Relaxed crystal structures

GaAl3N4 (Cm), relaxed in HSE06:
{"group": "Cm", "cell": {"a": 11.419, "b": 3.126, "c": 5.408, "beta": 118.26}, "sites": [["Ga", "2a", 0, 0, 0], ["Al", "2a", 0.2479, 0, 0.5826], ["Al", "2a", 0.4991, 0, 0.5002], ["Al", "2a", 0.7505, 0, 0.084], ["N", "2a", 0.1939, 0, 0.1937], ["N", "2a", 0.436, 0, 0.764], ["N", "2a", 0.6888, 0, 0.6903], ["N", "2a", 0.9393, 0, 0.2796]]}

SrMg2Ga2N4 (Cm), relaxed in HSE06:
{"group": "Cm", "cell": {"a": 11.741, "b": 3.335, "c": 8.304, "beta": 134.85}, "sites": [["Sr", "2a", 0, 0, 0], ["Mg", "2a", 0.1839, 0, 0.5499], ["Mg", "2a", 0.6437, 0, 0.819], ["Ga", "2a", 0.3743, 0, 0.1791], ["Ga", "2a", 0.8192, 0, 0.4567], ["N", "2a", 0.262, 0, 0.8588], ["N", "2a", 0.4062, 0, 0.6376], ["N", "2a", 0.5991, 0, 0.348], ["N", "2a", 0.7875, 0, 0.1943]]}

Y3GaN2 (P63/mmc), relaxed in HSE06:
{"group": "P6_3/mmc", "cell": {"a": 3.479, "c": 20.585}, "sites": [["Y", "2a", 0, 0, 0], ["Y", "4f", "1/3", "2/3", 0.1328], ["Ga", "2b", 0, 0, 0.25], ["N", "4f", "1/3", "2/3", 0.5703]]}
